Relaxed surfaces of AgSn2Sb3 (Cc)

Miller indices refer to the conventional cell with roughly a = 8.0 Å, b = 14.0 Å, c = 8.0 Å, beta = 109.5°. A slab's termination, or an adsorbate's site, needn't be the most stable one. Unless it was free, the lattice is the bulk crystal's, which may come from another functional.

A (11-1) slab (4 Ag, 12 Sb and 8 Sn atoms), relaxed in r2SCAN+rVV10 with the first 8 atoms held:
24
Lattice="7.9105 0 0 2.6271 8.7528 0 0 0 24.7359" pbc="T T F"
Ag 8.272 2.289 11.134
Sn 9.63 6.848 11.056
Sb 5.783 3.248 11.591
Sb 6.922 7.471 11.717
Sn 4.421 1.267 13.019
Ag 5.618 5.482 13.062
Sb 1.697 1.996 13.468
Sb 3.094 6.347 13.509
Sb 3.941 1.339 7.413
Sb 5.761 5.608 7.603
Sn 8.631 5.995 7.555
Ag 6.236 0.051 7.914
Sn 5.711 8 9.148
Sn 4.409 3.573 9.164
Sb 0.404 0.077 9.597
Sb 1.669 4.318 9.739
Sn 1.638 4.356 15.051
Sn 0.645 0.027 15.159
Sb 5.748 0.549 15.464
Sb 6.893 5.373 15.552
Sn 5.368 3.194 16.277
Ag 6.333 7.843 16.567
Sb 2.801 3.307 17.482
Sb 1.809 0.621 17.696

A (11-1) slab (8 Ag, 24 Sb and 16 Sn atoms), relaxed in r2SCAN+rVV10 with the first 20 atoms held:
48
Lattice="9.1385 0 0 -4.5481 15.1531 0 0 0 26.0804" pbc="T T F"
Ag 2.296 0.312 11.134
Sn 7.054 0.321 11.056
Ag 0.022 7.889 11.134
Sn 4.779 7.898 11.056
Sb 2.499 2.971 11.591
Sb 0.225 10.548 11.591
Sb 6.871 3.095 11.717
Sb 4.597 10.671 11.717
Sn 0.21 3.706 13.019
Sn -2.064 11.283 13.019
Ag 4.592 3.772 13.062
Ag 2.317 11.348 13.062
Sb 4.695 6.437 13.509
Sb 0.125 6.525 13.468
Sb 2.421 14.014 13.509
Sb -2.149 14.101 13.468
Sn -2.158 7.215 15.053
Sn 2.412 7.213 15.054
Sn -4.432 14.792 15.053
Sn 0.138 14.789 15.054
Sb -2.151 11.685 7.457
Sn 3.703 8.721 7.65
Sb 2.493 11.315 7.712
Sb 0.117 2.742 7.847
Sb 4.736 2.514 7.966
Ag -2.652 9.115 8.056
Sn 2.449 4.102 9.038
Sn 6.972 4.043 9.086
Sn 0.111 12.12 9.161
Sn 4.785 12.236 9.179
Sb 0.231 0.118 9.468
Sb -2.07 6.965 9.569
Sb 2.338 7.078 9.636
Sb 4.592 0.004 9.706
Sb 4.487 2.473 15.446
Sb -2.141 9.987 15.535
Sb 2.261 10.058 15.467
Sb 0.099 2.492 15.611
Ag 6.819 3.522 16.328
Ag 4.627 10.383 16.707
Sb -3.618 12.989 17.218
Sn 0.073 10.297 17.315
Sn 2.427 2.925 17.413
Sb -0.735 13.201 17.421
Sb 2.296 5.955 17.57
Sb 6.78 5.987 17.57
Ag -0.039 7.458 17.786
Sn 4.547 7.789 17.865

A (13-1) slab (6 Ag, 18 Sb and 12 Sn atoms), relaxed in r2SCAN+rVV10 with the first 12 atoms held:
36
Lattice="9.1385 0 0 2.3163 11.8306 0 0 0 22.924" pbc="T T F"
Sb 4.387 4.593 10.926
Sb 2.212 8.62 11.033
Sb 6.781 8.564 10.954
Sb 6.858 0.581 11.117
Sb 2.091 0.75 11.068
Sb 9.153 4.491 11.07
Sn 6.675 3.321 11.906
Sn 6.697 11.239 11.95
Ag 2.294 3.291 11.978
Sn 4.495 7.185 11.998
Sn 9.064 7.183 11.995
Ag 2.315 11.161 11.955
Sb 1.156 5.766 6.907
Sb 3.937 1.578 6.979
Sb 3.696 9.633 6.989
Sb 8.548 1.716 7.194
Ag 3.17 4.118 7.677
Sb 8.062 9.412 8.204
Sn 1.726 0.328 8.289
Sn 10.725 8.24 8.285
Sn 6.184 0.485 8.365
Sn 8.303 4.37 8.373
Sb 5.529 5.369 8.383
Ag 5.514 8.166 8.385
Sb 2.512 3.356 14.682
Sb 2.458 10.988 14.685
Sb 6.765 3.176 14.754
Sb 9.103 7.226 14.809
Sb 4.55 7.296 14.823
Sb 6.79 11.126 14.755
Ag 9.164 9.909 14.946
Ag 6.809 5.843 15.013
Sn 9.283 1.882 15.131
Sn 2.257 5.959 15.953
Sn 4.562 1.825 16.154
Sn 4.624 9.852 16.193

A (001) slab (4 Ag, 12 Sb and 8 Sn atoms), relaxed in r2SCAN+rVV10 with the first 12 atoms held:
24
Lattice="7.8718 0 0 -3.9359 6.8618 0 0 0 26.6443" pbc="T T F"
Sb -0.158 1.057 10.929
Sb 3.831 3.479 11.014
Sb 0.092 5.747 10.994
Sn 2.474 1.117 11.871
Sn -1.311 3.432 11.879
Ag 2.637 5.704 11.986
Sb 2.732 1.115 14.723
Sb -1.401 3.383 14.744
Sb 2.482 5.805 14.659
Sn 1.329 3.429 15.609
Sn -2.758 5.745 15.6
Ag 5.277 1.158 15.715
Sb 4.687 0.343 7.022
Sb 4.725 4.894 7.07
Ag 3.193 6.853 8.171
Sb 0.647 2.409 8.279
Sn 3.585 2.614 8.307
Sn -0.609 5.076 8.313
Sb 5.677 0.836 18.414
Sb 1.457 3.137 18.438
Sb -2.421 5.607 18.408
Ag 0.238 5.516 18.698
Sn 4.231 3.108 18.882
Sn 0.264 0.917 19.873

A (021) slab (6 Ag, 18 Sb and 12 Sn atoms), relaxed in r2SCAN+rVV10 with the first 16 atoms held:
36
Lattice="7.8718 0 0 1.3442 10.135 0 0 0 29.3905" pbc="T T F"
Sb 5.324 0.026 11.451
Ag 7.869 0.784 12.091
Sb 3.831 4.386 12.25
Sn 6.561 4.991 12.87
Sb 2.482 8.643 13.005
Sn 5.114 9.295 13.687
Sb 7.714 2.683 13.975
Sn 2.474 3.417 14.568
Sb 6.471 7.065 14.846
Sn 1.329 7.733 15.397
Sb 4.028 1.261 15.617
Ag 6.573 1.961 16.32
Sb 2.732 5.515 16.501
Ag 5.277 6.274 17.141
Sb 9.111 9.875 17.3
Sn 2.625 0.345 17.92
Sb 7.636 9.764 7.541
Sb 5.421 2.364 7.874
Sn 7.923 3.937 8.174
Sb 3.649 7.341 8.707
Sn 2.241 9.695 8.88
Sn 6.237 8.144 9.533
Sb 1.267 2.051 10.017
Sn 4.066 2.257 10.362
Sb 7.805 5.871 10.43
Ag 2.532 6.606 11.149
Sb 6.577 4.066 17.998
Sn 1.305 4.751 18.835
Sb 5.263 8.239 18.964
Sn 7.917 8.827 19.689
Sb 2.763 2.485 19.811
Sn 5.588 2.666 20.141
Ag 3.309 7.586 20.595
Sb 0.957 6.495 21.035
Ag 0.878 1.31 21.232
Sb 6.301 0.569 21.828

A (110) slab (8 Ag, 24 Sb and 16 Sn atoms), relaxed in r2SCAN+rVV10 with the first 18 atoms held:
48
Lattice="7.9105 0 0 -2.579 15.5805 0 0 0 27.4755" pbc="T T F"
Sb 0.301 0.151 11.707
Sn 1.72 7.033 11.733
Sb -0.989 7.941 11.707
Sn 0.43 14.823 11.733
Sb 1.59 4.366 12.769
Sb 0.301 12.156 12.769
Sn 4.296 3.5 12.962
Sn 3.006 11.29 12.962
Sb 4.384 0.742 13.738
Sb 3.094 8.532 13.738
Ag 5.618 7.623 14.087
Ag 4.328 15.413 14.087
Sb 5.783 5.039 14.778
Sb 4.493 12.829 14.778
Ag 0.361 4.06 15.19
Ag -0.928 11.85 15.19
Sb 0.35 1.447 15.785
Sb -0.939 9.238 15.785
Sb 7.827 0.257 7.192
Ag -1.01 13.834 7.853
Sb 1.567 2.402 8.121
Sb 0.683 11.772 8.39
Ag 1.542 5.114 8.478
Ag 2.608 9.917 9.11
Ag 3.986 1.838 9.195
Sb 1.621 14.54 9.159
Sn 5.937 6.411 9.333
Sb 3.053 7.221 9.263
Sn 4.503 14.312 9.557
Sb 5.582 3.657 10.421
Sb 4.442 11.494 10.4
Sn -0.733 10.645 10.627
Sn 0.41 2.804 10.667
Sn 3.03 0.865 16.226
Sn 1.705 8.54 16.239
Sb 0.762 13.649 16.483
Sb 1.952 5.728 16.736
Sn 4.532 4.688 17.256
Sn 3.202 12.504 17.253
Sn -1.047 12.43 18.146
Sn 0.073 4.311 18.249
Sn 7.281 1.246 18.44
Sb 4.434 2.053 18.372
Sn 6.021 8.819 18.402
Sb 2.752 9.948 18.501
Sb 4.683 13.887 19.231
Sb 5.949 6.086 19.269
Sb 0.13 10.414 19.763

A (010) slab (4 Ag, 12 Sb and 8 Sn atoms), relaxed in r2SCAN+rVV10:
24
Lattice="7.8718 0 0 -2.5917 7.4588 0 0 0 26.0105" pbc="T T F"
Sb -0.146 2.788 7.072
Sb 2.525 6.482 7.102
Sn 7.557 0.127 7.847
Ag 2.181 3.908 7.861
Sb 3.924 2.713 9.533
Sn -1.183 3.489 9.585
Sn 1.446 7.31 9.551
Sb -1.241 6.358 9.697
Ag 0.025 0.004 11.769
Sn 2.573 3.524 11.904
Sb 2.815 6.383 11.874
Sb -0.088 2.657 12.042
Sb -1.384 6.386 13.969
Sb 4.111 2.653 14.137
Sn 1.277 7.253 14.107
Ag -1.27 3.734 14.242
Sb 0.055 2.628 16.313
Sn -2.478 7.218 16.426
Sn 2.742 3.581 16.459
Sb 2.628 6.442 16.477
Ag 3.477 0.179 18.149
Sn 6.261 3.856 18.164
Sb 3.821 2.752 18.908
Sb -1.441 6.517 18.938

A (100) slab (6 Ag, 18 Sb and 12 Sn atoms), relaxed in r2SCAN+rVV10 with the first 12 atoms held:
36
Lattice="7.8963 0 0 0 13.7236 0 0 0 23.0154" pbc="T T F"
Sn 6.551 1.117 10.918
Sn 2.603 12.607 10.918
Sn 2.561 3.429 11.063
Ag 6.606 5.704 11.11
Ag 2.658 8.02 11.11
Sn 6.51 10.294 11.063
Sb 1.286 5.805 11.841
Sb 5.234 7.918 11.841
Sb 5.297 3.479 11.918
Sb 1.349 10.244 11.918
Sb 1.265 1.115 12.098
Sb 5.213 12.609 12.098
Sn 7.722 3.561 7.061
Sn 3.744 5.821 7.129
Sn 7.692 7.903 7.129
Sn 3.774 10.163 7.061
Ag 3.883 1.217 7.989
Ag 7.831 12.506 7.989
Sb 6.573 1.153 8.116
Sb 2.625 12.571 8.116
Sb 2.475 3.485 8.226
Sb 6.423 10.239 8.226
Sb 6.319 5.706 8.4
Sb 2.371 8.018 8.4
Sn 1.427 5.738 14.664
Sn 5.375 7.986 14.664
Ag 1.481 1.357 14.789
Sn 5.454 3.488 14.786
Sn 1.506 10.235 14.786
Ag 5.429 12.367 14.789
Sb 4.128 1.012 15.092
Sb 0.18 12.712 15.092
Sb 0.18 3.487 15.86
Sb 4.044 5.741 15.882
Sb 0.096 7.982 15.882
Sb 4.128 10.237 15.86

A (111) slab (6 Ag, 18 Sb and 12 Sn atoms), relaxed in r2SCAN+rVV10 with the first 14 atoms held:
36
Lattice="7.9105 0 0 2.7043 11.748 0 0 0 27.4364" pbc="T T F"
Sb 1.697 5.951 11.535
Sb 4.384 0.114 11.566
Sn 4.421 5.406 12.196
Ag 9.612 11.301 12.362
Sb 8.261 1.839 12.874
Sb 5.584 7.862 13.079
Sn 2.985 1.376 13.723
Sn 8.29 7.249 13.722
Sb 9.777 9.539 14.374
Sb 4.295 3.768 14.543
Sn 7.003 3.028 15.069
Ag 4.355 8.955 15.261
Sb 8.378 5.389 15.901
Sb 5.691 11.226 15.871
Sb 8.209 11.713 7.605
Sb 1.592 2.674 8.334
Sb 7.462 8.981 8.323
Sn 0.152 0.364 8.734
Ag 3.954 5.866 8.74
Sn 2.046 7.711 9.207
Sn 4.104 1.848 9.389
Sb 5.713 4.204 9.906
Sb 3.202 9.973 10.47
Ag 8.389 3.557 10.731
Sn 5.96 9.444 10.719
Sn 8.403 10.77 16.547
Ag 2.884 4.211 16.857
Sb 4.015 6.762 17.057
Sn 6.67 7.167 17.343
Sb 7.082 1.361 17.418
Sn 3.11 9.211 18.063
Sn 2.048 0.879 18.172
Ag 4.905 2.492 18.489
Sb 7.667 9.294 18.926
Sb 2.537 3.308 19.364
Sb 5.11 10.271 19.813

A (101) slab (10 Ag, 30 Sb and 20 Sn atoms), relaxed in r2SCAN+rVV10 with the first 12 atoms held:
60
Lattice="12.8498 0 0 0 13.7236 0 0 0 23.7362" pbc="T T F"
Sn 9.714 1.117 11.779
Sn 3.289 5.745 11.779
Sb 8.105 7.918 11.769
Sb 1.68 12.667 11.769
Sb 1.687 3.383 11.869
Sb 8.112 3.479 11.869
Sn 3.171 10.291 11.873
Sn 9.596 10.294 11.873
Ag 3.223 1.158 11.967
Ag 9.647 5.704 11.967
Sb 1.515 7.977 11.967
Sb 7.94 12.609 11.967
Sb 7.89 7.738 6.701
Sb 1.465 12.847 6.701
Sb 7.866 3.202 7.153
Sb 1.441 3.66 7.153
Sb 1.409 8.264 7.176
Sb 7.834 12.322 7.176
Sn 2.762 1.288 7.806
Sn 9.187 5.573 7.806
Ag 9.085 0.906 7.97
Ag 2.66 5.956 7.97
Sn 8.816 9.871 8.221
Sn 2.391 10.715 8.221
Sb 11.368 0.858 9.448
Sb 4.943 6.004 9.448
Ag 6.843 8.065 9.354
Ag 0.418 12.52 9.354
Sn 0.014 3.294 9.548
Sn 6.439 3.567 9.548
Sn 12.82 7.982 9.53
Sn 6.396 12.603 9.53
Sb 4.847 10.196 9.573
Sb 11.272 10.39 9.573
Sb 4.78 1.228 9.769
Sb 11.205 5.634 9.769
Sb 5.273 0.813 13.919
Sb 11.698 6.049 13.919
Sn 6.308 7.974 13.958
Sn 12.732 12.612 13.958
Sn 6.368 3.406 14.13
Sn 12.793 3.456 14.13
Sb 11.287 10.168 14.153
Sb 4.862 10.418 14.153
Sb 11.033 1.177 14.288
Sb 4.608 5.685 14.288
Ag 0.592 8.182 14.557
Ag 7.017 12.403 14.557
Sn 2.86 1.086 15.16
Sn 9.285 5.776 15.16
Sn 2.58 9.989 15.786
Sn 9.005 10.597 15.786
Ag 8.831 0.969 15.925
Ag 2.406 5.892 15.925
Sb 7.891 7.991 16.31
Sb 1.467 12.594 16.31
Sb 1.602 3.29 16.361
Sb 8.027 3.572 16.361
Sb 1.357 8.04 17.193
Sb 7.782 12.546 17.193

A (20-1) slab (6 Ag, 18 Sb and 12 Sn atoms), relaxed in r2SCAN+rVV10 with the first 15 atoms held:
36
Lattice="10.2238 0 0 -1.013 10.1735 0 0 0 25.8803" pbc="T T F"
Sn 1.162 0.454 10.933
Ag 4.346 3.76 11.073
Sn 7.347 7.234 11.08
Sb 2.301 2.61 12.42
Sb 5.212 5.963 12.384
Sb 8.44 9.368 12.618
Sn 7.336 1.108 12.87
Sn 0.189 4.455 13.017
Ag 3.35 7.786 13.01
Sb 1.243 6.706 14.32
Sb 4.291 9.934 14.357
Sb 8.399 3.156 14.554
Sn 6.285 5.073 14.807
Ag -0.755 8.378 14.947
Sn 3.259 1.679 14.953
Sb 0.55 1.345 8.364
Ag 8.828 8.862 8.357
Sn 3.329 2.47 8.538
Sb 6.151 7.957 8.572
Sb 3.649 5.341 8.726
Sn 1.113 6.974 8.776
Sn 5.282 0.023 9.192
Ag 8.981 2.948 9.578
Sb 6.524 2.222 10.455
Sb 9.537 5.441 10.477
Sb 2.313 8.776 10.704
Sb 1.137 0.46 16.372
Sb 4.192 3.858 16.487
Sb 7.849 6.803 16.525
Ag -0.102 2.875 16.723
Sn 1.85 5.888 16.942
Sn 5.449 9.672 16.99
Sb 9.576 5.153 18.109
Sn 2.274 10.169 18.132
Sb 5.332 1.94 18.373
Sb 3.621 7.75 18.38

A (13-3) slab (10 Ag, 30 Sb and 20 Sn atoms), relaxed in r2SCAN+rVV10 with the first 12 atoms held:
60
Lattice="13.6567 0 0 4.5204 12.9313 0 0 0 23.6473" pbc="T T F"
Ag 10.836 4.057 11.781
Sn 1.867 4.199 11.822
Sb 8.687 5.699 11.811
Sb 4.112 5.865 11.798
Ag 10.835 10.502 11.796
Sn 6.43 10.627 11.849
Sb 13.014 12.15 11.846
Sb 17.727 12.233 11.763
Sn 6.303 4.113 11.872
Sb 13.059 5.643 11.875
Sn 15.39 10.58 11.871
Sb 8.736 12.208 11.885
Sb 4.028 6.065 6.581
Sb 17.588 12.235 6.634
Sb 13.065 12.502 7.037
Sb 8.425 12.533 7.127
Sb 8.705 5.661 7.382
Sb 13.129 5.793 7.452
Ag 6.109 4.853 7.803
Sn 15.345 11.106 7.811
Ag 10.75 11.272 7.774
Sn 2.11 4.76 7.964
Sn 6.11 11.226 8.025
Sn 10.9 4.472 8.69
Ag 13.38 0.34 9.212
Ag 3.978 6.812 9.228
Sb 6.422 2.658 9.407
Sn 8.665 0.875 9.532
Sn 8.565 7.462 9.515
Sb 10.816 9.175 9.491
Sn 4.151 0.92 9.592
Sb 1.721 2.438 9.571
Sb 6.011 8.839 9.588
Sb 15.644 8.909 9.57
Sn 13.109 7.527 9.687
Sb 11.225 2.028 9.863
Sb 10.985 8.819 13.888
Sn 8.724 0.991 14.105
Sn 13.065 1.003 14.116
Sb 6.103 2.317 14.082
Sb 1.916 2.441 14.077
Sb 6.233 8.935 14.133
Sb 10.878 2.811 14.165
Sn 8.586 7.302 14.186
Sn 13.418 7.314 14.185
Sb 15.779 8.896 14.193
Ag 3.958 0.479 14.329
Ag 4.125 6.854 14.353
Sn 6.715 11.362 15.54
Sn 6.027 4.792 15.558
Sn 11.071 10.887 15.734
Ag 15.746 11.179 15.672
Sn 1.653 4.65 15.829
Ag 10.766 4.843 15.944
Sb 13.375 12.307 16.405
Sb 17.983 12.519 16.493
Sb 8.371 5.937 16.608
Sb 13.078 6.064 16.692
Sb 8.955 12.284 16.868
Sb 3.877 5.824 16.967

A (22-1) slab (8 Ag, 24 Sb and 16 Sn atoms), relaxed in r2SCAN+rVV10 with the first 16 atoms held:
48
Lattice="7.9105 0 0 1.3376 15.0988 0 0 0 27.6736" pbc="T T F"
Ag 0.361 3.422 11.813
Sb 5.783 4.483 11.866
Ag 5.618 7.111 12.361
Sb 3.094 8.081 12.44
Sn 3.006 10.904 12.935
Sb 8.211 11.768 13.137
Sn 8.341 14.621 13.358
Sb 4.295 0.351 13.727
Sn 4.421 3.205 13.946
Sb 1.697 4.05 14.08
Sn 1.696 6.865 14.624
Sb 6.971 7.831 14.591
Ag 6.982 10.444 15.187
Sb 4.493 11.505 15.239
Ag 4.328 14.133 15.735
Sb 0.467 0.005 15.814
Sb 5.781 5.049 7.711
Sb 3.249 8.708 7.926
Sn 7.795 3.13 8.544
Sb 8.692 12.988 8.564
Sb 3.985 1.031 8.732
Ag 2.675 11.157 8.874
Ag 6.583 0.433 9.2
Sn 5.357 7.369 9.251
Sn 4.232 3.677 9.641
Sb 1.682 4.835 9.877
Sn 1.714 7.663 9.991
Sn 7.192 11.666 10.49
Sb 7.186 8.814 10.724
Sb 4.364 12.177 10.701
Sb 0.42 0.764 11.238
Sn 4.452 15 11.159
Sn 0.374 2.789 16.398
Sb 5.56 3.763 16.51
Sn 5.9 6.596 16.88
Sb 3.105 7.308 17.034
Sn 3.103 10.165 17.284
Sb 8.273 10.949 17.483
Sb 4.645 0.142 17.767
Sn 8.372 13.783 17.905
Ag 3.608 2.684 18.065
Ag 1.049 6.643 18.587
Sn 4.208 13.521 18.873
Sb 1.156 2.72 19.113
Sb 6.549 7.092 19.56
Sb 4.33 10.839 19.746
Sb 2.065 15.054 19.905
Sn 7.123 9.925 19.951
